Relaxed structures: F-43m BeTe(110) on Pm-3m SrTiO3(110)

3 cells of BeTe(110) on 3 of SrTiO3(110), with [1-1-2] along [1-11]; the film is strained by −2.2% and −2.2% in the plane and +1.3% along its normal. The learned potential PET-MAD placed the film on the substrate, for up to three pairs of terminations. DFT then relaxed up to 6 Å on each side of the interface, with the rest of the substrate held and the rest of the film rigid, and the same atoms of each slab alone.

The interface (30 Be, 63 O, 21 Sr, 30 Te and 21 Ti atoms), relaxed in r2SCAN+rVV10:
165
Lattice="3.902 5.5182 0 -7.804 5.5182 0 0 0 53.76" pbc="T T F"
O -5.85 4.438 7.45
O -1.948 4.438 7.45
O 1.954 4.438 7.45
O 0.002 2.602 8.355
O -3.9 8.12 8.355
O 0.002 8.12 8.355
Sr 0.002 0.075 8.532
Ti -1.95 3.034 8.478
Ti 1.952 3.034 8.478
Sr -3.901 5.593 8.532
Sr 0.001 5.593 8.532
Ti -1.95 8.552 8.478
O -5.852 6.721 9.768
O -1.95 6.721 9.768
O 1.952 6.721 9.768
O -1.952 3.964 10.028
O 1.951 3.964 10.028
O -1.952 9.482 10.028
Sr -3.901 2.793 11.302
Sr 0.001 2.793 11.302
O -3.902 5.501 11.263
O 0 5.502 11.263
Ti -5.851 5.583 11.255
Ti -1.949 5.583 11.255
Ti 1.953 5.583 11.255
Sr -3.901 8.312 11.302
O -3.902 11.02 11.263
O -1.951 1.38 12.648
O -5.853 4.139 12.648
O -1.951 4.139 12.648
O 1.951 4.139 12.648
O -5.853 6.898 12.648
O -1.951 6.898 12.648
Sr 0 0 14.028
O -3.902 2.759 14.028
Ti -1.951 2.759 14.028
O 0 2.759 14.028
Ti 1.951 2.759 14.028
Sr -3.902 5.518 14.028
Sr 0 5.518 14.028
O -3.902 8.277 14.028
Ti -1.951 8.277 14.028
O -1.951 1.38 15.407
O -5.853 4.139 15.407
O -1.951 4.139 15.407
O 1.951 4.139 15.407
O -5.853 6.898 15.407
O -1.951 6.898 15.407
O 0 0 16.787
Sr -3.902 2.759 16.787
Sr 0 2.759 16.787
Ti -5.853 5.518 16.787
O -3.902 5.518 16.787
Ti -1.951 5.518 16.787
O 0 5.518 16.787
Ti 1.951 5.518 16.787
Sr -3.902 8.277 16.787
O -1.951 1.38 18.167
O -5.853 4.139 18.167
O -1.951 4.139 18.167
O 1.951 4.139 18.167
O -5.853 6.898 18.167
O -1.951 6.898 18.167
Sr 0 0 19.546
O -3.902 2.759 19.546
Ti -1.951 2.759 19.546
O 0 2.759 19.546
Ti 1.951 2.759 19.546
Sr -3.902 5.518 19.546
Sr 0 5.518 19.546
O -3.902 8.277 19.546
Ti -1.951 8.277 19.546
O -5.858 4.211 20.827
O 1.975 4.12 20.932
O 1.95 6.846 20.889
O -1.963 4.072 20.968
O -5.872 6.943 20.977
O -1.941 6.921 20.975
O 0.016 5.44 22.247
Ti 1.943 5.508 22.213
Sr -3.914 2.772 22.299
Sr -0.041 2.757 22.285
Ti -5.851 5.51 22.314
O -3.897 5.543 22.328
O 3.871 5.52 22.314
Sr -3.862 8.258 22.268
Ti -1.929 5.545 22.395
O -1.963 9.477 23.409
O 1.868 6.911 23.607
O 1.902 4.162 23.741
O -1.951 4.151 23.803
O -1.819 6.756 23.796
O -5.88 6.705 23.851
O -3.894 8.177 24.842
Ti -1.976 2.584 25
O -0.027 2.655 24.98
O -3.913 2.845 25.039
Ti 1.963 2.809 24.973
Sr -3.833 5.563 25.01
Sr 0.019 5.463 25.071
Sr 3.815 5.503 25.053
Ti -1.923 8.552 25.083
O -5.815 4.532 25.939
O 1.719 6.738 26.274
O 2.112 3.642 26.561
Be -1.901 1.551 27.749
Te -1.453 4.024 27.785
Te -2.821 7.617 27.833
Be -4.873 9.19 27.856
Te 0.081 0.338 28.185
Be -3.165 5.418 28.511
Te 0.531 6.719 29.846
Be -1.484 8.007 29.932
Te 1.83 3.067 29.999
Be -0.137 4.423 29.968
Te -4.73 4.812 30.111
Be -6.62 6.294 30.167
Be -2.153 1.632 31.957
Te -1.426 3.935 31.983
Te -2.749 7.608 31.99
Be -4.717 9.013 32.016
Te -0.166 0.279 32.078
Be -3.388 5.292 32.066
Te 1.807 3.021 34.032
Be -0.168 4.393 34.033
Te -4.697 4.861 34.032
Be -6.672 6.232 34.033
Te 0.506 6.7 34.032
Be -1.469 8.072 34.033
Te -0.144 0.262 36.054
Be -2.119 1.634 36.056
Te -1.445 3.941 36.054
Be -3.42 5.313 36.056
Te -2.746 7.62 36.054
Be -4.721 8.992 36.056
Te 1.807 3.021 38.077
Be -0.168 4.393 38.078
Te -4.697 4.861 38.077
Be -6.672 6.232 38.078
Te 0.506 6.7 38.077
Be -1.469 8.072 38.078
Te -0.144 0.262 40.099
Be -2.119 1.634 40.101
Te -1.445 3.941 40.099
Be -3.42 5.313 40.101
Te -2.746 7.62 40.099
Be -4.721 8.992 40.101
Te 1.819 3.025 42.125
Be -0.155 4.396 42.089
Te -4.684 4.864 42.125
Be -6.658 6.235 42.089
Te 0.518 6.704 42.125
Be -1.455 8.075 42.089
Te -0.14 0.262 44.098
Te -1.441 3.941 44.098
Te -2.742 7.62 44.098
Be -2.13 1.627 44.202
Be -3.431 5.306 44.202
Be -4.731 8.985 44.202
Be 0.232 4.535 45.664
Be -6.271 6.375 45.664
Be -1.068 8.214 45.664
Te 1.933 3.067 46.328
Te -4.57 4.906 46.328
Te 0.632 6.746 46.328

The strained slab of F-43m BeTe(110) alone (30 Be and 30 Te atoms), relaxed in r2SCAN+rVV10:
60
Lattice="3.902 5.5182 0 -7.804 5.5182 0 0 0 32" pbc="T T F"
Te -0.028 0.276 6.738
Te -1.329 3.954 6.738
Te -2.629 7.634 6.736
Be -1.732 1.741 7.405
Be -3.032 5.421 7.404
Be -4.333 9.101 7.404
Be -0.194 4.361 8.864
Be -6.696 6.202 8.864
Be -1.495 8.042 8.863
Te 1.799 2.997 8.966
Te -4.704 4.836 8.967
Te 0.496 6.674 8.967
Te -0.149 0.239 10.941
Te -1.45 3.918 10.941
Te -2.75 7.598 10.941
Be -2.126 1.61 10.977
Be -3.426 5.29 10.978
Be -4.728 8.968 10.978
Te 1.788 2.997 12.967
Be -0.187 4.368 12.969
Te -4.715 4.836 12.967
Be -6.691 6.208 12.969
Te 0.487 6.675 12.967
Be -1.488 8.047 12.969
Te -0.163 0.237 14.99
Be -2.138 1.609 14.991
Te -1.464 3.916 14.99
Be -3.439 5.288 14.991
Te -2.764 7.595 14.99
Be -4.739 8.967 14.991
Te 1.788 2.997 17.013
Be -0.187 4.368 17.014
Te -4.715 4.836 17.013
Be -6.691 6.208 17.014
Te 0.487 6.675 17.013
Be -1.488 8.047 17.014
Te -0.163 0.237 19.035
Be -2.138 1.609 19.036
Te -1.464 3.916 19.035
Be -3.439 5.288 19.036
Te -2.764 7.595 19.035
Be -4.739 8.967 19.036
Be -0.173 4.371 21.025
Be -6.677 6.21 21.025
Be -1.474 8.05 21.025
Te 1.8 3 21.06
Te -4.703 4.84 21.06
Te 0.5 6.679 21.06
Te -0.159 0.238 23.034
Te -1.46 3.917 23.034
Te -2.761 7.595 23.034
Be -2.149 1.602 23.138
Be -3.449 5.281 23.138
Be -4.75 8.96 23.138
Be 0.213 4.511 24.599
Be -6.29 6.35 24.599
Be -1.087 8.189 24.599
Te 1.914 3.042 25.264
Te -4.589 4.881 25.264
Te 0.614 6.721 25.264
